Relaxed point defects in Mg2BeZnTe4 (I-4)

Each is one defect in a periodic cell, named by the atoms that it adds and removes. Nearby atoms may have rearranged, and its site needn't be the most stable one. Unless it was free, the lattice is the bulk crystal's, which may come from another functional.

One Te vacancy (Be6Mg12Te23Zn6, charge +2), relaxed in r2SCAN:
47
Lattice="3.1128 -9.3383 -6.07 3.1128 9.3383 -6.07 9.3383 -3.1128 6.07" pbc="T T T"
Mg 6.24 -3.137 -9.168
Zn 9.647 -0.402 -8.693
Mg 5.865 3.453 -8.723
Te 4.723 -4.852 -7.544
Te 7.653 -1.43 -7.473
Te 4.739 1.315 -7.521
Be 6.58 -5.827 -6.462
Mg 3.132 -3.051 -6.085
Be 6.219 6.215 -6.052
Mg 9.359 -3.152 -6.013
Be 6.237 0.021 -6.034
Be 12.456 -0.011 -6.037
Mg 9.339 3.111 -6.02
Te 4.874 4.728 -4.651
Te 7.563 -4.781 -4.577
Te 13.746 -4.797 -4.57
Te 11.091 -1.465 -4.617
Te 4.859 -1.447 -4.624
Te 7.61 1.467 -4.618
Mg 9.382 -6.263 -3.068
Zn 6.232 -3.036 -3.059
Mg 3.103 0.034 -3.072
Zn 6.283 3.136 -3.073
Zn 12.387 -3.11 -3.031
Mg 9.352 0.007 -3.022
Te 10.806 -10.672 -1.466
Te 10.777 -4.489 -1.458
Te 1.688 -1.754 -1.479
Te 7.862 -1.736 -1.459
Te 4.612 1.757 -1.492
Te 10.838 1.752 -1.455
Te 7.876 4.488 -1.455
Te 7.897 -7.942 -1.409
Te 4.658 -4.43 -1.416
Mg 12.053 5.839 -0.393
Be 9.309 -3.123 -0.022
Mg 6.256 0.027 -0.016
Mg 12.424 -0.028 0.009
Be 9.327 3.083 -0.018
Te 10.725 -7.835 1.403
Te 10.687 -1.665 1.423
Te 4.449 -1.579 1.416
Te 7.992 1.611 1.434
Te 7.972 -4.574 1.461
Zn 9.335 -6.226 3.007
Mg 6.198 -3.091 2.993
Zn 9.361 -0.043 2.98

One Te vacancy (Be6Mg12Te23Zn6, charge -2), loosely relaxed in r2SCAN:
47
Lattice="3.1128 -9.3383 -6.07 3.1128 9.3383 -6.07 9.3383 -3.1128 6.07" pbc="T T T"
Mg 6.201 -3 -9.212
Zn 8.62 0.701 -8.99
Te 4.71 -4.783 -7.701
Te 4.756 1.307 -7.53
Te 7.667 -1.456 -7.433
Be 5.952 -6.389 -6.3
Be 6.173 -0.107 -6.058
Mg 3.147 3.09 -6.095
Mg 4.201 -8.324 -6.021
Mg 9.233 -3.234 -5.999
Be 12.534 -0.043 -6.013
Te 7.394 -4.98 -4.667
Te 13.886 -4.634 -4.747
Te 4.801 -1.559 -4.607
Te 11.066 -1.551 -4.6
Te 7.6 1.417 -4.634
Te 4.87 4.766 -4.648
Mg 3.603 -6.677 -3.081
Zn 6.191 -3.233 -3.057
Zn 12.477 -3.232 -3.053
Mg 3.072 -0.042 -3.066
Zn 6.26 3.114 -3.084
Mg 9.241 -6.321 -3.033
Mg 9.349 -0.036 -3.033
Te 4.57 1.754 -1.565
Te 10.76 -4.558 -1.46
Te 7.815 -1.79 -1.477
Te 10.821 1.734 -1.452
Te 7.857 4.511 -1.475
Te 10.924 -10.743 -1.37
Te 7.884 -8.057 -1.379
Te 4.577 -4.542 -1.418
Te 1.618 -1.64 -1.342
Mg 6.277 -6.268 0.004
Mg 12.405 -6.329 -0.01
Be 9.307 -3.155 -0.01
Be 3.147 -3.042 0.008
Mg 6.114 -0.03 -0.028
Be 9.372 3.178 0.006
Te 10.671 -1.636 1.416
Te 7.911 1.656 1.359
Te 7.98 -4.606 1.51
Te 4.331 -1.479 1.535
Te 10.878 -8.035 1.601
Mg 6.195 -2.98 3.04
Zn 9.224 0.024 2.994
Zn 9.455 -6.245 3.095

One Te vacancy (Be6Mg12Te23Zn6, charge -1, atomic moments summing to 0.4 μB), relaxed in r2SCAN:
47
Lattice="3.1128 -9.3383 -6.07 3.1128 9.3383 -6.07 9.3383 -3.1128 6.07" pbc="T T T"
Zn 8.717 0.428 -9.276
Mg 6.181 -3.031 -9.192
Te 4.7 -4.815 -7.644
Te 7.654 -1.402 -7.488
Te 4.751 1.314 -7.53
Be 6.111 -6.264 -6.297
Be 6.176 -0.074 -6.062
Mg 3.14 3.103 -6.096
Mg 9.267 -3.164 -6.047
Be 12.482 -0.018 -6.041
Mg 9.38 3.073 -6.049
Mg 4.118 -8.518 -5.86
Te 7.449 -4.904 -4.67
Te 13.9 -4.635 -4.739
Te 4.812 -1.548 -4.622
Te 11.065 -1.521 -4.605
Te 7.582 1.431 -4.62
Te 4.863 4.757 -4.631
Mg 3.48 -6.651 -3.097
Zn 12.478 -3.218 -3.067
Mg 3.078 -0.044 -3.086
Zn 6.249 3.118 -3.063
Mg 9.256 -6.304 -3.037
Zn 6.179 -3.204 -3.045
Mg 9.336 -0.027 -3.023
Te 7.791 -8.051 -1.479
Te 4.568 -4.574 -1.45
Te 10.764 -4.538 -1.47
Te 7.81 -1.787 -1.466
Te 4.564 1.723 -1.527
Te 7.856 4.5 -1.458
Te 10.818 1.743 -1.446
Te 10.965 -10.728 -1.306
Te 1.645 -1.63 -1.327
Mg 12.389 -6.3 0.002
Be 3.141 -3.075 0.017
Be 9.311 -3.146 -0.014
Mg 6.15 -0.03 0.007
Be 9.38 3.173 0.016
Te 10.677 -1.637 1.415
Te 7.935 1.653 1.39
Te 7.974 -4.592 1.504
Te 4.351 -1.517 1.545
Te 10.818 -7.997 1.58
Zn 9.243 -0.003 2.997
Zn 9.413 -6.211 3.105
Mg 6.238 -3.004 3.105

One Te vacancy (Be6Mg12Te23Zn6, charge -3, atomic moments summing to 0.3 μB), relaxed in r2SCAN:
47
Lattice="3.1128 -9.3383 -6.07 3.1128 9.3383 -6.07 9.3383 -3.1128 6.07" pbc="T T T"
Mg 6.201 -3.019 -9.217
Zn 8.503 1.005 -8.527
Te 4.732 -4.812 -7.687
Te 4.725 1.301 -7.506
Te 7.66 -1.455 -7.446
Be 6.003 -6.413 -6.28
Be 6.158 -0.109 -6.055
Mg 3.128 3.089 -6.087
Mg 9.258 -3.216 -6.012
Mg 4.201 -8.244 -5.747
Te 7.427 -4.956 -4.664
Te 13.851 -4.68 -4.74
Te 7.617 1.409 -4.676
Te 4.874 4.761 -4.66
Te 11.104 -1.552 -4.608
Te 4.775 -1.546 -4.595
Mg 3.492 -6.653 -3.143
Mg 9.262 -6.336 -3.052
Zn 6.171 -3.227 -3.058
Mg 9.372 -0.026 -3.066
Zn 6.287 3.099 -3.112
Zn 12.483 -3.243 -3.046
Mg 3.036 -0.03 -3.024
Te 4.607 1.756 -1.583
Te 10.764 -4.574 -1.47
Te 4.507 -4.491 -1.47
Te 7.84 -1.792 -1.516
Te 10.827 1.745 -1.47
Te 7.869 4.509 -1.488
Te 10.994 -10.808 -1.354
Te 8.047 -8.127 -1.381
Te 1.565 -1.589 -1.299
Mg 6.194 -6.372 -0.253
Mg 6.12 -0.068 -0.051
Mg 12.414 -6.338 -0.015
Be 9.286 -3.183 -0.031
Be 3.147 -3.016 -0.019
Be 9.353 3.15 -0.001
Be 9.531 -9.411 0.065
Te 7.909 1.62 1.348
Te 7.901 -4.655 1.404
Te 10.651 -1.657 1.401
Te 4.388 -1.538 1.5
Te 10.86 -7.98 1.622
Mg 6.236 -2.996 3.004
Zn 9.227 -0.003 3.004
Zn 9.424 -6.157 3.054

One Mg vacancy (Be6Mg11Te24Zn6, charge -2), relaxed in r2SCAN:
47
Lattice="3.1128 -9.3383 -6.07 3.1128 9.3383 -6.07 9.3383 -3.1128 6.07" pbc="T T T"
Mg 6.157 -3.056 -9.194
Te 7.693 -1.359 -7.558
Te 4.745 1.358 -7.554
Te 4.768 -4.845 -7.546
Mg 3.119 -3.138 -6.069
Mg 9.345 -3.09 -6.104
Be 6.219 -0.004 -6.097
Be 6.201 -6.248 -6.038
Te 4.82 -7.774 -4.764
Te 13.867 -4.687 -4.743
Te 7.614 -4.735 -4.634
Te 4.846 -1.462 -4.612
Te 11.085 -1.475 -4.627
Te 7.6 1.47 -4.628
Te 4.856 4.736 -4.629
Zn 6.184 -9.255 -3.128
Mg 3.183 -6.309 -3.14
Zn 12.5 -3.211 -3.115
Mg 9.34 -6.228 -3.033
Zn 6.231 -3.119 -3.044
Mg 3.041 -0.067 -2.954
Mg 9.354 -0.005 -3.036
Zn 6.229 3.119 -3.035
Te 7.852 -7.968 -1.464
Te 4.59 -4.514 -1.482
Te 4.593 1.739 -1.459
Te 7.874 4.48 -1.46
Te 10.818 -4.482 -1.441
Te 7.862 -1.746 -1.441
Te 10.814 1.739 -1.448
Te 10.879 -10.758 -1.325
Te 1.585 -1.699 -1.323
Be 9.369 -9.358 -0.06
Be 3.095 -3.109 -0.064
Mg 6.247 -6.213 -0.002
Be 9.342 -3.121 0.025
Mg 6.198 -0.01 0.027
Mg 12.444 -0.021 -0.004
Be 9.359 3.133 0.053
Te 10.707 -7.869 1.459
Te 7.986 -4.596 1.482
Te 4.487 -1.677 1.466
Te 10.698 -1.637 1.482
Te 7.962 1.626 1.454
Zn 9.456 -6.186 3.112
Mg 6.299 -3.041 3.108
Zn 9.245 -0.044 3.117

One Zn vacancy (Be6Mg12Te24Zn5, charge -2), relaxed in r2SCAN:
47
Lattice="3.1128 -9.3383 -6.07 3.1128 9.3383 -6.07 9.3383 -3.1128 6.07" pbc="T T T"
Mg 6.31 -3.189 -9.176
Zn 9.339 -0.049 -9.089
Mg 6.212 3.113 -9.067
Te 4.751 -4.858 -7.518
Te 7.72 -1.435 -7.517
Te 4.753 1.349 -7.498
Be 6.226 -6.302 -6.079
Mg 9.425 -3.204 -6.132
Mg 3.124 -3.105 -6.07
Mg 15.556 -3.122 -6.058
Be 6.316 -0.011 -6.05
Be 12.45 -0.008 -6.074
Be 6.146 6.223 -6.058
Mg 9.251 3.041 -6.009
Mg 3.176 3.193 -6.029
Te 4.833 -7.716 -4.576
Te 7.59 -4.753 -4.621
Te 13.84 -4.76 -4.581
Te 4.856 -1.471 -4.616
Te 11.084 -1.482 -4.622
Te 7.519 1.479 -4.584
Te 4.945 4.718 -4.608
Mg 9.334 -6.235 -3.054
Mg 9.289 0.046 -3.109
Zn 6.234 -3.115 -3.035
Zn 12.466 -3.099 -3.032
Mg 3.171 0.083 -2.979
Zn 12.418 3.138 -3.034
Mg 9.274 6.166 -2.974
Te 10.81 -10.713 -1.456
Te 10.799 -4.479 -1.451
Te 1.631 -1.708 -1.489
Te 7.855 -1.715 -1.451
Te 10.811 1.737 -1.458
Te 4.601 1.838 -1.474
Te 7.848 4.389 -1.497
Te 7.858 -7.968 -1.448
Te 4.585 -4.467 -1.442
Mg 6.143 0.074 -0.056
Be 9.319 -3.092 -0.001
Be 9.331 3.183 -0.03
Te 7.94 -4.58 1.429
Te 4.491 -1.636 1.442
Te 10.721 -1.625 1.44
Te 7.977 1.64 1.436
Te 10.702 -7.855 1.457
Zn 9.343 0.008 3.027

One Zn vacancy (Be6Mg12Te24Zn5, charge -1, atomic moments summing to 0.6 μB), relaxed in r2SCAN:
47
Lattice="3.1128 -9.3383 -6.07 3.1128 9.3383 -6.07 9.3383 -3.1128 6.07" pbc="T T T"
Mg 6.221 -0.001 -12.12
Mg 6.304 -3.193 -9.11
Zn 9.342 -0.036 -9.091
Mg 6.22 3.115 -9.091
Te 4.75 -4.869 -7.51
Te 7.731 -1.414 -7.501
Te 4.75 1.346 -7.535
Be 6.241 -6.285 -6.067
Mg 9.429 -3.197 -6.105
Mg 3.115 -3.106 -6.072
Be 6.255 -0.01 -6.074
Be 12.445 -0.007 -6.06
Mg 3.131 3.117 -6.075
Mg 9.286 3.09 -6.042
Te 4.922 4.709 -4.679
Te 4.853 -7.715 -4.587
Te 7.594 -4.751 -4.618
Te 13.846 -4.783 -4.593
Te 4.852 -1.47 -4.621
Te 11.067 -1.464 -4.603
Te 7.498 1.517 -4.64
Mg 9.268 0.067 -3.065
Mg 9.329 -6.234 -3.04
Zn 6.243 -3.102 -3.046
Zn 12.459 -3.118 -3.044
Mg 3.172 0.069 -2.982
Mg 9.278 6.169 -2.962
Te 4.6 -4.467 -1.469
Te 10.799 -4.475 -1.451
Te 1.639 -1.726 -1.456
Te 4.61 1.836 -1.482
Te 10.812 1.757 -1.453
Te 7.834 4.38 -1.495
Te 10.807 -10.713 -1.445
Te 7.856 -7.975 -1.438
Te 7.85 -1.713 -1.446
Be 3.111 -3.112 -0.006
Be 9.319 -3.096 -0.001
Mg 6.158 0.072 -0.043
Be 9.319 3.154 -0.008
Te 7.947 -4.574 1.444
Te 4.496 -1.637 1.45
Te 10.701 -7.854 1.457
Te 10.708 -1.64 1.452
Te 7.974 1.633 1.452
Zn 9.328 -6.196 3.034
Zn 9.34 0.001 3.034

One Be vacancy (Be5Mg12Te24Zn6, charge -2), relaxed in r2SCAN:
47
Lattice="3.1128 -9.3383 -6.07 3.1128 9.3383 -6.07 9.3383 -3.1128 6.07" pbc="T T T"
Mg 6.218 -0.008 -12.098
Mg 6.302 -3.083 -9.085
Zn 9.341 -0.099 -9.116
Mg 6.154 3.065 -9.076
Te 7.723 -1.353 -7.558
Te 4.746 -4.845 -7.528
Te 4.717 1.37 -7.53
Be 6.22 -6.231 -6.076
Mg 9.271 -3.074 -6.149
Be 12.417 0.012 -6.084
Mg 3.154 3.089 -6.133
Be 6.232 6.183 -6.073
Mg 3.132 -3.08 -6.006
Mg 9.315 3.058 -5.982
Te 11.029 -1.456 -4.667
Te 4.865 -7.703 -4.613
Te 7.582 -4.747 -4.621
Te 13.806 -4.742 -4.578
Te 4.85 -1.509 -4.611
Te 7.59 1.477 -4.605
Te 4.866 4.732 -4.619
Mg 3.155 -0.072 -3.063
Mg 9.311 0.068 -3.064
Zn 6.33 3.099 -3.06
Mg 9.331 -6.205 -3.035
Zn 6.111 -3.117 -3.048
Zn 12.45 -2.983 -3.034
Zn 12.459 3.107 -3.024
Te 7.856 -7.964 -1.478
Te 10.825 -4.471 -1.463
Te 7.874 -1.766 -1.487
Te 4.587 1.758 -1.472
Te 10.816 -10.708 -1.443
Te 4.581 -4.547 -1.423
Te 1.632 -1.748 -1.424
Te 10.815 1.758 -1.422
Te 7.878 4.508 -1.413
Mg 6.247 0.004 -0.067
Be 9.349 -3.105 -0.015
Be 9.355 3.138 0.018
Te 10.69 -7.864 1.436
Te 4.532 -1.652 1.395
Te 7.968 1.637 1.444
Te 7.988 -4.582 1.451
Te 10.723 -1.641 1.455
Mg 6.23 -3.119 3.034
Zn 9.357 -0.006 3.031

One Be vacancy (Be5Mg12Te24Zn6, charge -1, atomic moments summing to 0.6 μB), relaxed in r2SCAN:
47
Lattice="3.1128 -9.3383 -6.07 3.1128 9.3383 -6.07 9.3383 -3.1128 6.07" pbc="T T T"
Mg 6.226 -0.004 -12.126
Mg 6.245 -3.099 -9.11
Mg 6.232 3.089 -9.107
Te 7.697 -1.322 -7.607
Te 4.734 1.347 -7.598
Te 4.742 -4.846 -7.531
Be 6.231 -6.222 -6.097
Mg 9.262 -3.055 -6.094
Be 12.434 0.007 -6.078
Mg 3.161 3.072 -6.067
Be 6.229 6.192 -6.066
Mg 3.128 -3.097 -5.999
Mg 9.333 3.072 -5.977
Te 4.882 -7.701 -4.646
Te 7.57 -4.736 -4.624
Te 13.799 -4.739 -4.609
Te 4.86 -1.496 -4.648
Te 11.038 -1.44 -4.637
Te 7.583 1.491 -4.624
Te 4.88 4.734 -4.604
Zn 6.247 -9.382 -3.065
Mg 3.161 -0.085 -3.061
Mg 9.328 -6.212 -3.044
Zn 6.115 -3.103 -3.044
Zn 12.412 -3.075 -3.045
Mg 9.295 0.082 -3.044
Zn 6.317 3.088 -3.029
Zn 12.452 3.105 -3.011
Mg 9.349 6.218 -3.027
Te 7.861 -7.961 -1.465
Te 7.867 -1.763 -1.486
Te 4.588 1.745 -1.474
Te 10.819 -10.702 -1.446
Te 4.593 -4.529 -1.416
Te 10.808 -4.491 -1.449
Te 1.638 -1.757 -1.428
Te 10.828 1.741 -1.408
Te 7.859 4.518 -1.408
Mg 6.241 0.002 -0.053
Be 9.345 -3.104 -0.01
Be 9.34 3.128 0.019
Te 4.522 -1.654 1.417
Te 7.967 1.634 1.443
Te 10.687 -7.874 1.459
Te 7.996 -4.582 1.457
Te 10.725 -1.654 1.459
Zn 9.355 -0.002 3.027

One interstitial Te atom (Be6Mg12Te25Zn6, charge -2), loosely relaxed in r2SCAN:
49
Lattice="3.1128 -9.3383 -6.07 3.1128 9.3383 -6.07 9.3383 -3.1128 6.07" pbc="T T T"
Mg 6.232 -3.194 -9.045
Zn 9.354 0.002 -8.999
Te 4.768 1.442 -7.645
Te 7.762 -1.495 -7.513
Te 4.89 -4.993 -7.415
Be 6.191 -0.045 -6.26
Be 12.411 -0.009 -6.096
Mg 3.168 -9.218 -5.981
Mg 9.163 -3.564 -5.991
Mg 3.183 3.051 -6.025
Te 8.322 -6.424 -5.942
Be 6.149 6.215 -5.896
Be 6.142 -5.726 -5.404
Te 4.54 -1.532 -5.208
Te 7.795 1.422 -4.944
Te 11.008 -1.575 -4.763
Te 13.931 -4.735 -4.604
Te 4.905 4.609 -4.467
Te 4.846 -7.602 -4.422
Te 7.178 -3.979 -3.986
Mg 9.146 -6.027 -3.327
Mg 2.992 -0.417 -3.252
Zn 12.445 -3.07 -3.124
Mg 9.304 -0.097 -3.072
Zn 6.473 2.816 -3.117
Mg 3.122 -6.006 -2.97
Zn 12.418 3.081 -3.01
Zn 5.905 -2.079 -2.801
Te 5.26 0.521 -2.235
Te 10.73 -4.451 -1.638
Te 8.06 4.384 -1.561
Te 7.968 -7.9 -1.545
Te 10.863 1.63 -1.459
Te 10.839 -10.711 -1.44
Te 4.523 -4.198 -1.383
Te 1.543 -1.777 -1.333
Te 8.065 -1.581 -1.078
Mg 12.266 -6.4 -0.43
Mg 6.299 -6.07 -0.234
Be 9.494 -3.126 0.028
Be 9.479 3.064 0.014
Mg 6.331 0.248 0.279
Te 10.674 -7.839 1.395
Te 8.045 -4.598 1.415
Te 10.831 -1.699 1.527
Te 4.476 -1.57 1.515
Te 8.288 1.701 1.708
Mg 6.291 -3.103 2.971
Zn 9.518 -0.098 3.118

One interstitial Te atom (Be6Mg12Te25Zn6, charge -1, atomic moments summing to 0.6 μB), loosely relaxed in r2SCAN:
49
Lattice="3.1128 -9.3383 -6.07 3.1128 9.3383 -6.07 9.3383 -3.1128 6.07" pbc="T T T"
Mg 6.222 -3.17 -9.023
Zn 9.348 -0.028 -9.014
Mg 6.158 3.213 -9.001
Te 7.76 -1.493 -7.471
Te 4.734 1.35 -7.537
Te 4.839 -4.944 -7.391
Be 6.263 -0.031 -6.153
Be 12.428 -0.046 -6.081
Mg 3.132 -9.268 -5.995
Te 8.228 -6.551 -5.975
Mg 9.192 -3.503 -5.99
Mg 3.166 3.095 -6.038
Be 6.132 6.29 -5.96
Be 6.051 -5.868 -5.451
Te 7.855 1.496 -4.973
Te 4.732 -1.519 -4.851
Te 11.025 -1.584 -4.71
Te 13.902 -4.753 -4.589
Te 4.876 4.73 -4.544
Te 4.778 -7.671 -4.404
Te 7.288 -4.277 -4.001
Mg 9.291 -6.202 -3.286
Zn 6.571 3.095 -3.283
Mg 3 -0.161 -3.184
Zn 12.429 -3.118 -3.076
Mg 9.331 -0.014 -3.121
Zn 5.923 -2.534 -2.705
Te 5.249 1.017 -2.341
Te 7.988 -7.977 -1.55
Te 10.775 -4.51 -1.541
Te 10.868 1.688 -1.488
Te 8.042 4.473 -1.528
Te 10.85 -10.714 -1.439
Te 4.47 -4.314 -1.355
Te 1.576 -1.71 -1.409
Te 7.939 -1.597 -1.271
Mg 6.38 -6.091 -0.287
Mg 12.36 -6.325 -0.159
Be 9.392 -3.126 -0.043
Be 9.473 3.088 -0.011
Mg 6.309 0.191 0.161
Te 10.668 -7.876 1.441
Te 8.009 -4.571 1.397
Te 10.742 -1.655 1.431
Te 4.474 -1.553 1.451
Te 8.276 1.646 1.597
Zn 9.325 -6.217 3.02
Mg 6.277 -3.056 2.963
Zn 9.493 -0.07 3.124

One interstitial Te atom (Be6Mg12Te25Zn6, charge -3, atomic moments summing to 0.5 μB), loosely relaxed in r2SCAN:
49
Lattice="3.1128 -9.3383 -6.07 3.1128 9.3383 -6.07 9.3383 -3.1128 6.07" pbc="T T T"
Mg 6.235 -3.155 -9.014
Zn 9.37 -0.024 -9.009
Te 4.755 1.444 -7.625
Te 7.788 -1.476 -7.488
Te 4.89 -4.999 -7.43
Be 6.22 -0.015 -6.228
Be 12.415 -0.005 -6.101
Mg 3.181 -9.222 -6.007
Te 8.351 -6.385 -6.032
Mg 9.175 -3.539 -5.956
Mg 3.187 3.091 -6.013
Be 6.103 6.23 -5.92
Be 6.171 -5.725 -5.419
Te 4.576 -1.563 -5.288
Te 7.769 1.464 -4.894
Te 11.006 -1.534 -4.726
Te 13.949 -4.705 -4.58
Te 4.861 4.697 -4.479
Te 4.868 -7.616 -4.445
Te 7.147 -4.003 -3.957
Mg 9.111 -6.031 -3.371
Mg 3.075 -0.498 -3.28
Zn 12.441 -3.058 -3.109
Mg 9.227 -0.08 -3.058
Mg 3.104 -6.06 -2.992
Zn 12.39 3.066 -3.025
Zn 6.353 2.899 -2.943
Zn 5.753 -2.215 -2.661
Te 5.332 0.402 -2.291
Te 10.717 -4.468 -1.665
Te 7.971 -7.903 -1.56
Te 10.84 1.635 -1.457
Te 8.134 4.51 -1.505
Te 10.86 -10.69 -1.45
Te 1.535 -1.773 -1.381
Te 4.457 -4.316 -1.336
Te 8.085 -1.62 -1.063
Mg 12.268 -6.399 -0.461
Mg 6.285 -6.122 -0.194
Be 9.531 -3.128 0.03
Be 9.499 3.118 0.016
Mg 6.345 0.247 0.221
Te 10.683 -7.838 1.385
Te 8.053 -4.601 1.401
Te 10.886 -1.732 1.536
Te 4.483 -1.566 1.476
Te 8.292 1.705 1.678
Mg 6.317 -3.067 2.95
Zn 9.542 -0.103 3.076

One interstitial Mg atom (Be6Mg13Te24Zn6, charge +2), loosely relaxed in r2SCAN:
49
Lattice="3.1128 -9.3383 -6.07 3.1128 9.3383 -6.07 9.3383 -3.1128 6.07" pbc="T T T"
Mg 6.224 -3.106 -9.132
Te 7.667 -1.329 -7.566
Te 4.768 -4.85 -7.524
Te 4.749 1.375 -7.522
Be 6.173 -6.242 -6.079
Mg 9.339 -6.225 -6.051
Mg 9.337 -2.926 -6.09
Be 6.219 0.018 -6.099
Mg 9.34 3.116 -6.057
Mg 3.118 9.319 -6.053
Mg 3.108 -3.147 -6.046
Be 12.448 0.017 -6.037
Te 4.893 -1.498 -4.652
Te 4.84 4.762 -4.653
Te 4.86 -7.693 -4.627
Te 7.607 -4.725 -4.598
Te 13.8 -4.746 -4.609
Te 11.111 -1.461 -4.594
Te 7.605 1.449 -4.639
Mg 3.028 -0.139 -3.154
Zn 6.232 3.118 -3.194
Zn 6.221 -9.304 -3.037
Mg 3.103 -6.227 -3.044
Zn 12.467 -3.103 -3.024
Mg 9.362 0.019 -3.045
Zn 12.452 3.103 -3.015
Zn 6.138 -2.982 -2.898
Mg 9.344 -6.216 -2.829
Te 7.929 -1.761 -1.456
Te 4.556 1.681 -1.532
Te 7.889 4.55 -1.523
Te 10.799 -10.711 -1.402
Te 7.843 -7.997 -1.414
Te 4.59 -4.496 -1.446
Te 10.862 -4.456 -1.404
Te 1.631 -1.759 -1.44
Te 10.796 1.755 -1.442
Be 3.111 -3.131 -0.024
Be 9.35 -3.139 0.022
Mg 6.212 -0.163 -0.012
Mg 12.45 0.006 -0.029
Be 9.387 3.13 -0.005
Te 10.7 -1.622 1.441
Te 10.694 -7.859 1.469
Te 7.991 -4.603 1.452
Te 4.428 -1.65 1.46
Te 7.955 1.614 1.476
Mg 6.319 -3.003 2.924
Zn 9.432 -0.15 3.179

One interstitial Mg atom (Be6Mg13Te24Zn6, charge +1, atomic moments summing to 0.4 μB), relaxed in r2SCAN:
49
Lattice="3.1128 -9.3383 -6.07 3.1128 9.3383 -6.07 9.3383 -3.1128 6.07" pbc="T T T"
Mg 6.225 -0.008 -12.113
Mg 6.201 -3.113 -9.094
Te 4.757 1.38 -7.55
Te 4.768 -4.863 -7.493
Te 7.681 -1.349 -7.537
Mg 3.107 -3.127 -6.06
Mg 9.345 -2.998 -6.063
Be 6.208 0.023 -6.103
Be 6.204 6.212 -6.054
Be 6.185 -6.217 -6.043
Mg 9.36 -6.196 -6.021
Te 4.845 -1.446 -4.655
Te 4.866 -7.695 -4.606
Te 13.804 -4.76 -4.614
Te 11.104 -1.458 -4.603
Te 7.605 1.454 -4.646
Te 4.811 4.761 -4.631
Te 7.537 -4.669 -4.546
Zn 6.234 3.121 -3.181
Mg 3.033 -0.118 -3.12
Zn 6.229 -9.301 -3.007
Mg 3.122 -6.203 -3.035
Mg 9.352 -6.211 -2.963
Zn 12.461 -3.113 -3.04
Zn 6.088 -3.009 -2.961
Mg 9.333 -0.007 -3.033
Zn 12.452 3.095 -3.014
Te 7.929 4.551 -1.564
Te 10.844 -4.477 -1.454
Te 7.881 -1.767 -1.453
Te 4.552 1.699 -1.518
Te 10.821 -10.712 -1.41
Te 7.873 -7.967 -1.431
Te 4.565 -4.477 -1.396
Te 1.621 -1.76 -1.424
Te 10.796 1.738 -1.448
Be 9.345 -9.327 0.015
Mg 6.234 -6.215 0.008
Be 9.366 -3.144 -0.013
Mg 6.218 -0.125 0.004
Mg 12.451 -0.015 -0.028
Be 9.37 3.107 0.001
Te 8.016 -4.606 1.436
Te 10.741 -1.675 1.421
Te 10.702 -7.857 1.463
Te 4.43 -1.632 1.474
Te 8.01 1.557 1.513
Mg 6.339 -3.006 2.91
Zn 9.454 -0.131 3.104

One interstitial Zn atom (Be6Mg12Te24Zn7, charge +2), relaxed in r2SCAN:
49
Lattice="3.1128 -9.3383 -6.07 3.1128 9.3383 -6.07 9.3383 -3.1128 6.07" pbc="T T T"
Mg 6.229 0.033 -12.077
Mg 6.264 -3.077 -9.083
Te 4.801 -4.821 -7.488
Te 7.72 -1.336 -7.498
Te 4.785 1.372 -7.528
Mg 3.129 -3.099 -6.069
Mg 9.367 -3.077 -6.08
Be 6.258 0.031 -6.078
Be 6.231 -6.209 -6.034
Mg 3.273 3.126 -6.032
Te 4.895 -7.686 -4.599
Te 7.624 -4.717 -4.62
Te 13.832 -4.732 -4.574
Te 11.129 -1.478 -4.621
Te 4.851 -1.416 -4.638
Te 7.586 1.519 -4.617
Te 4.911 4.79 -4.578
Zn 6.074 -3.19 -3.177
Mg 9.369 0.031 -3.178
Zn 6.233 -9.327 -3.018
Mg 3.172 -6.214 -3.006
Zn 12.467 -3.089 -3.014
Zn 6.262 3.141 -3.008
Mg 9.354 6.232 -3.008
Mg 9.255 -6.154 -2.928
Mg 3.219 -0.022 -2.915
Te 10.812 -10.712 -1.409
Te 7.88 -7.985 -1.429
Te 10.834 -4.458 -1.43
Te 4.622 -4.445 -1.411
Te 1.641 -1.717 -1.406
Te 7.875 -1.704 -1.431
Te 4.609 1.807 -1.421
Te 10.848 1.757 -1.423
Te 7.892 4.487 -1.426
Zn 9.384 0.032 -0.092
Be 9.351 -9.33 0.01
Mg 6.248 -6.237 -0.005
Be 9.352 -3.155 0.016
Be 3.138 -3.093 0.021
Be 9.358 3.201 0.036
Mg 6.12 0.025 0.053
Te 10.761 -7.886 1.445
Te 7.978 -4.583 1.456
Te 4.48 -1.643 1.494
Te 10.728 -1.623 1.51
Te 7.983 1.655 1.513
Zn 9.584 -6.083 2.862
Zn 9.355 0.018 3.214

One interstitial Be atom (Be7Mg12Te24Zn6, charge +1, atomic moments summing to 0.5 μB), loosely relaxed in r2SCAN:
49
Lattice="3.1128 -9.3383 -6.07 3.1128 9.3383 -6.07 9.3383 -3.1128 6.07" pbc="T T T"
Zn 9.328 -0.025 -9.076
Mg 6.207 3.099 -9.087
Mg 6.211 -3.131 -8.99
Te 4.723 -4.886 -7.481
Te 7.71 -1.388 -7.478
Te 4.763 1.324 -7.51
Be 12.418 -0.005 -6.077
Mg 9.31 3.085 -6.083
Be 6.251 6.207 -6.054
Be 6.204 -6.238 -6.033
Mg 3.104 -3.121 -6.046
Mg 9.327 -3.142 -6.025
Be 6.231 -0.036 -6.043
Be 3.1 6.21 -5.997
Te 4.857 -7.712 -4.582
Te 7.572 -4.766 -4.591
Te 13.863 -4.797 -4.635
Te 4.863 -1.503 -4.6
Te 11.083 -1.482 -4.61
Te 7.59 1.457 -4.602
Te 4.766 4.753 -4.642
Mg 9.305 -0.06 -3.065
Mg 3.132 0.008 -3.066
Mg 9.326 -6.235 -3.019
Zn 6.222 -3.133 -3.005
Zn 12.386 -3.097 -2.986
Zn 6.224 3.024 -2.979
Mg 9.302 6.196 -3.022
Te 10.762 -10.716 -1.451
Te 7.848 -7.982 -1.448
Te 4.559 -4.491 -1.436
Te 10.796 -4.502 -1.415
Te 1.582 -1.777 -1.431
Te 7.859 -1.755 -1.43
Te 4.543 1.715 -1.409
Te 10.832 1.748 -1.416
Te 7.837 4.458 -1.43
Mg 12.434 -12.361 0.01
Be 9.316 -3.136 0.01
Mg 12.421 -0.139 0.011
Mg 6.209 -0.021 0.022
Be 9.262 3.096 0.02
Te 10.699 -7.896 1.441
Te 7.922 -4.596 1.434
Te 4.452 -1.658 1.472
Te 10.652 -1.671 1.495
Te 7.961 1.62 1.472
Zn 9.32 -6.238 2.91
Zn 9.313 -0.007 3.071
